Relaxed point defects in In2O3 (Ia-3)

Each is one defect in a periodic cell, named by the atoms that it adds and removes. Nearby atoms may have rearranged, and its site needn't be the most stable one. Unless it was free, the lattice is the bulk crystal's, which may come from another functional.

One interstitial C atom (CIn32O48, charge +2), loosely relaxed in r2SCAN:
81
Lattice="0 0 -10.1578 0 10.1578 0 10.1578 0 0" pbc="T T T"
In 0.013 10.108 -10.154
In 5.087 10.148 -10.157
In 2.599 2.902 -10.112
In 5.062 5.093 -10.131
In 0.003 5.171 -10.1
In 7.586 7.287 -10.116
In 2.564 7.958 -10.131
O 3.665 1.338 -9.187
O 6.523 3.744 -9.198
O 1.443 6.444 -9.151
O 8.748 8.8 -9.201
O 9.215 1.44 -8.912
O 6.415 0.962 -8.769
O 0.957 3.664 -8.816
O 6.047 6.492 -8.794
O 4.119 8.731 -8.811
O 3.752 4.114 -8.708
O 8.816 6.055 -8.689
O 1.346 9.2 -8.716
In 5.106 2.532 -8.004
In 0.018 7.63 -7.961
In 7.902 10.092 -7.697
In 2.223 5.102 -7.613
In 7.28 5.073 -7.604
In 2.898 10.149 -7.62
In 10.144 2.514 -7.311
In 5.066 7.602 -7.269
O 1.385 1.001 -6.452
O 4.206 1.382 -6.463
O 5.998 3.675 -6.452
O 3.746 6.049 -6.471
O 6.407 9.142 -6.507
O 8.81 4.083 -6.406
O 1.006 6.554 -6.416
O 9.138 8.662 -6.44
O 8.617 1.3 -6.26
O 1.428 3.745 -6.053
O 6.523 6.395 -6.033
O 3.638 8.815 -6.042
In 2.739 2.273 -5.228
In 7.483 2.754 -5.232
In 0.043 5.146 -5.169
In 10.062 10.083 -5.201
In 5.119 5.108 -5.058
In 2.556 7.303 -5.055
In 7.599 7.912 -5.069
In 5.08 10.098 -5.074
O 6.475 1.29 -4.114
C 0.03 1.89 -4.132
O 3.746 3.753 -4.108
O 8.756 6.283 -4.083
O 1.4 8.913 -4.099
O 9.367 2.872 -3.9
O 3.691 0.977 -3.7
O 6.574 4.052 -3.685
O 1.335 6.04 -3.658
O 4.112 6.506 -3.719
O 6.049 8.698 -3.727
O 8.799 9.1 -3.663
O 1.188 2.036 -3.554
In 5.104 2.523 -2.875
In 0.012 7.612 -2.863
In 2.903 5.078 -2.534
In 7.871 5.174 -2.478
In 2.274 10.115 -2.513
In 7.293 10.131 -2.543
In 5.07 7.626 -2.175
In 0.047 2.614 -1.718
O 8.857 0.973 -1.437
O 6.066 1.407 -1.36
O 6.373 6.071 -1.39
O 3.769 9.181 -1.407
O 4.127 3.653 -1.345
O 1.37 4.198 -1.314
O 9.162 6.537 -1.318
O 1.004 8.724 -1.342
O 1.508 1.298 -0.951
O 8.674 3.821 -0.997
O 3.643 6.417 -0.959
O 6.52 8.822 -0.962
In 7.584 2.184 -0.008

One interstitial C atom (CIn32O48, charge +4), loosely relaxed in r2SCAN:
81
Lattice="0 0 -10.1578 0 10.1578 0 10.1578 0 0" pbc="T T T"
In 7.594 7.251 -10.151
In 7.582 2.2 -10.149
In 0.018 5.139 -10.149
In 5.06 5.098 -10.137
In 2.595 7.94 -10.12
In 0.043 10.106 -10.12
O 8.774 8.756 -9.261
O 3.669 1.331 -9.215
O 6.51 3.738 -9.199
O 1.447 6.42 -9.184
O 0.986 3.65 -8.878
O 6.412 0.969 -8.76
O 6.056 6.506 -8.805
O 4.151 8.738 -8.814
O 3.74 4.112 -8.73
O 8.832 6.016 -8.704
O 1.362 9.194 -8.697
O 9.14 1.35 -8.642
In 5.068 2.539 -8.021
In 0.02 7.596 -8.022
In 7.836 9.95 -7.809
In 2.236 5.118 -7.648
In 7.264 5.085 -7.64
In 2.938 10.148 -7.645
In 0.094 2.57 -7.362
In 5.077 7.609 -7.276
O 1.358 0.976 -6.454
O 4.171 1.402 -6.454
O 5.93 3.731 -6.486
O 3.745 6.052 -6.5
O 9.123 8.745 -6.511
O 6.42 9.188 -6.486
O 8.765 3.957 -6.448
O 0.984 6.578 -6.434
O 1.398 3.756 -6.06
O 6.539 6.418 -6.042
O 3.635 8.817 -6.044
O 9.145 1.539 -5.252
In 0.219 9.783 -5.253
In 2.7 2.29 -5.214
In 7.317 2.921 -5.196
In 0 5.179 -5.2
In 5.089 5.15 -5.058
In 2.596 7.239 -5.068
In 7.606 7.941 -5.053
In 5.04 10.112 -5.055
C 9.788 2.147 -4.323
O 6.476 1.331 -4.163
O 3.711 3.76 -4.117
O 8.736 6.301 -4.096
O 1.534 8.801 -4.022
O 0.723 1.65 -3.827
O 9.326 3.249 -3.818
O 3.598 1.012 -3.685
O 6.49 4.11 -3.651
O 1.328 6.009 -3.69
O 4.129 6.521 -3.718
O 6.078 8.745 -3.724
O 8.909 9.144 -3.711
In 5.068 2.53 -2.858
In 0.036 7.57 -2.831
In 2.907 5.097 -2.537
In 7.875 5.159 -2.47
In 2.305 10.059 -2.45
In 7.336 10.135 -2.547
In 5.104 7.624 -2.18
In 0.06 2.571 -1.792
O 6.092 1.405 -1.389
O 4.132 3.664 -1.35
O 1.369 4.142 -1.393
O 6.378 6.063 -1.393
O 3.808 9.158 -1.396
O 8.865 0.972 -1.349
O 9.173 6.5 -1.332
O 1.013 8.706 -1.312
O 1.506 1.29 -0.984
O 8.694 3.782 -1
O 3.654 6.416 -0.971
O 6.559 8.825 -0.975
In 2.621 2.898 -0.003
In 5.109 10.148 -0.024

One interstitial C atom (CIn32O48), loosely relaxed in r2SCAN:
81
Lattice="0 0 -10.1578 0 10.1578 0 10.1578 0 0" pbc="T T T"
In 7.565 2.153 -10.109
In 10.145 5.1 -10.136
In 7.606 7.26 -10.145
In 2.547 7.915 -10.146
In 0.004 10.112 -10.135
O 3.647 1.324 -9.212
O 6.482 3.727 -9.191
O 1.415 6.415 -9.171
O 8.725 8.788 -9.162
O 9.208 1.412 -8.818
O 0.956 3.642 -8.845
O 6.04 6.474 -8.821
O 4.112 8.702 -8.821
O 6.403 0.933 -8.731
O 3.727 4.09 -8.746
O 8.811 6.045 -8.715
O 1.341 9.157 -8.724
In 5.099 2.543 -8.007
In 10.151 7.606 -7.94
In 2.207 5.101 -7.642
In 7.278 5.059 -7.616
In 2.894 10.122 -7.647
In 7.954 10.147 -7.625
In 0.007 2.539 -7.293
In 5.088 7.596 -7.278
O 1.416 1.009 -6.545
O 4.25 1.342 -6.499
O 8.834 4.108 -6.512
O 3.751 6.049 -6.511
O 6.431 9.153 -6.504
O 6.044 3.647 -6.429
O 0.98 6.528 -6.4
O 9.195 8.731 -6.411
O 8.681 1.354 -6.118
O 1.463 3.783 -6.123
O 6.531 6.412 -6.053
O 3.658 8.806 -6.055
In 2.8 2.301 -5.37
In 7.619 2.883 -5.077
In 0.01 5.073 -5.08
In 5.123 5.11 -5.074
In 2.551 7.282 -5.07
In 7.627 7.952 -5.066
In 5.102 10.102 -5.06
In 10.139 10.137 -5.138
O 3.746 3.757 -4.169
O 6.508 1.32 -4.103
O 8.747 6.428 -4.116
O 1.459 8.864 -4.065
O 1.46 2.304 -3.789
O 3.714 0.935 -3.704
C 0.437 1.598 -3.721
O 9.151 3.718 -3.737
O 1.345 6.057 -3.655
O 4.099 6.493 -3.734
O 6.042 8.694 -3.727
O 6.421 4.102 -3.644
O 8.796 9.15 -3.63
In 5.074 2.52 -2.898
In 10.154 7.622 -2.875
In 2.846 5.021 -2.566
In 7.945 5.107 -2.56
In 2.292 10.083 -2.488
In 7.264 10.127 -2.523
In 5.081 7.57 -2.193
In 9.954 2.57 -1.955
O 4.07 3.627 -1.369
O 1.284 4.11 -1.388
O 6.407 6.026 -1.419
O 3.775 9.129 -1.403
O 8.706 0.872 -1.262
O 6.002 1.407 -1.343
O 9.176 6.507 -1.333
O 0.992 8.695 -1.322
O 1.44 1.278 -1.017
O 3.629 6.375 -0.977
O 6.492 8.783 -0.957
O 8.626 3.777 -0.888
In 2.516 2.856 -0.015
In 5.057 5.056 -0.016
In 5.08 10.13 0.001

One interstitial C atom (CIn32O48, charge +1, atomic moments summing to 0.8 μB), loosely relaxed in r2SCAN:
81
Lattice="0 0 -10.1578 0 10.1578 0 10.1578 0 0" pbc="T T T"
In 5.09 10.127 -10.151
In 10.155 10.116 -10.155
In 7.562 2.162 -10.116
In 10.146 5.122 -10.114
In 7.602 7.257 -10.138
In 2.555 7.926 -10.144
O 3.632 1.321 -9.22
O 6.483 3.728 -9.185
O 1.426 6.425 -9.168
O 8.734 8.795 -9.187
O 9.204 1.407 -8.825
O 0.957 3.636 -8.836
O 6.039 6.472 -8.813
O 4.114 8.704 -8.821
O 6.408 0.937 -8.737
O 3.724 4.087 -8.739
O 8.808 6.046 -8.701
O 1.338 9.179 -8.731
In 5.1 2.54 -8.014
In 10.156 7.6 -7.959
In 2.206 5.1 -7.635
In 7.278 5.053 -7.609
In 2.898 10.113 -7.642
In 7.94 10.128 -7.638
In 0.004 2.53 -7.285
In 5.084 7.593 -7.278
O 1.416 0.992 -6.471
O 4.25 1.324 -6.519
O 8.826 4.087 -6.475
O 3.748 6.039 -6.5
O 6.425 9.149 -6.502
O 6.037 3.634 -6.42
O 0.973 6.516 -6.4
O 9.163 8.687 -6.442
O 8.719 1.318 -6.097
O 1.46 3.759 -6.108
O 6.524 6.402 -6.052
O 3.648 8.796 -6.048
In 2.835 2.316 -5.374
In 10.128 10.059 -5.192
In 7.61 2.853 -5.078
In 0.014 5.062 -5.07
In 5.124 5.108 -5.067
In 2.546 7.271 -5.072
In 7.613 7.931 -5.07
In 5.094 10.094 -5.068
O 3.735 3.761 -4.151
O 6.486 1.312 -4.105
O 8.744 6.398 -4.105
O 1.434 8.889 -4.086
C 0.402 1.628 -3.791
O 1.396 2.332 -3.782
O 3.672 0.966 -3.733
O 9.183 3.63 -3.689
O 1.343 6.064 -3.651
O 4.102 6.502 -3.73
O 6.049 8.7 -3.726
O 8.811 9.158 -3.661
O 6.44 4.092 -3.649
In 5.075 2.526 -2.89
In 10.149 7.615 -2.869
In 2.864 5.048 -2.556
In 7.939 5.1 -2.539
In 2.301 10.075 -2.495
In 7.272 10.134 -2.536
In 5.094 7.576 -2.186
In 9.991 2.634 -1.898
O 4.078 3.636 -1.363
O 1.3 4.139 -1.375
O 6.408 6.029 -1.412
O 3.782 9.143 -1.407
O 8.755 0.94 -1.338
O 6.016 1.404 -1.347
O 9.179 6.511 -1.329
O 0.999 8.712 -1.335
O 1.411 1.316 -1.072
O 3.637 6.388 -0.975
O 6.511 8.796 -0.966
O 8.617 3.809 -0.858
In 2.528 2.87 -0.014
In 5.062 5.063 -0.005

One interstitial C atom (CIn32O48, charge +3, atomic moments summing to 0.7 μB), loosely relaxed in r2SCAN:
81
Lattice="0 0 -10.1578 0 10.1578 0 10.1578 0 0" pbc="T T T"
In 7.583 2.2 -10.148
In 0.016 5.141 -10.147
In 5.06 5.1 -10.137
In 7.593 7.256 -10.15
In 2.593 7.942 -10.12
In 0.041 10.112 -10.12
O 8.77 8.762 -9.257
O 3.667 1.33 -9.216
O 6.508 3.741 -9.202
O 1.448 6.42 -9.184
O 0.985 3.652 -8.878
O 6.408 0.97 -8.76
O 6.054 6.508 -8.807
O 4.15 8.738 -8.815
O 9.14 1.355 -8.655
O 3.74 4.114 -8.731
O 8.831 6.02 -8.705
O 1.361 9.193 -8.697
In 5.068 2.54 -8.02
In 0.019 7.599 -8.02
In 7.84 9.965 -7.796
In 2.234 5.116 -7.645
In 7.266 5.084 -7.64
In 2.936 10.149 -7.644
In 0.091 2.568 -7.362
In 5.079 7.611 -7.275
O 1.361 0.976 -6.458
O 4.174 1.401 -6.454
O 5.926 3.733 -6.487
O 8.764 3.959 -6.452
O 3.747 6.052 -6.5
O 9.12 8.735 -6.508
O 6.417 9.187 -6.483
O 0.985 6.578 -6.434
O 1.399 3.756 -6.057
O 6.539 6.417 -6.044
O 3.633 8.816 -6.045
O 9.155 1.53 -5.257
In 0.226 9.772 -5.258
In 2.701 2.29 -5.215
In 7.32 2.909 -5.205
In 10.152 5.179 -5.201
In 5.091 5.148 -5.058
In 2.595 7.238 -5.068
In 7.608 7.94 -5.053
In 5.04 10.11 -5.054
C 9.795 2.135 -4.323
O 6.478 1.325 -4.16
O 3.711 3.762 -4.114
O 8.732 6.302 -4.092
O 1.541 8.797 -4.016
O 0.723 1.632 -3.82
O 9.331 3.238 -3.82
O 3.603 1.013 -3.685
O 6.493 4.103 -3.656
O 1.326 6.007 -3.688
O 4.129 6.52 -3.718
O 6.079 8.742 -3.723
O 8.914 9.144 -3.711
In 5.07 2.529 -2.86
In 0.038 7.572 -2.829
In 7.342 10.137 -2.55
In 2.905 5.097 -2.538
In 7.873 5.158 -2.472
In 2.3 10.065 -2.451
In 5.102 7.625 -2.181
In 0.056 2.574 -1.794
O 8.863 0.975 -1.353
O 6.09 1.406 -1.387
O 1.367 4.147 -1.392
O 6.377 6.065 -1.395
O 3.807 9.16 -1.397
O 4.13 3.665 -1.35
O 9.172 6.505 -1.329
O 1.011 8.709 -1.308
O 1.507 1.294 -0.986
O 8.691 3.786 -1
O 3.653 6.417 -0.97
O 6.559 8.827 -0.976
In 2.618 2.897 -0.002
In 5.11 10.148 -0.024
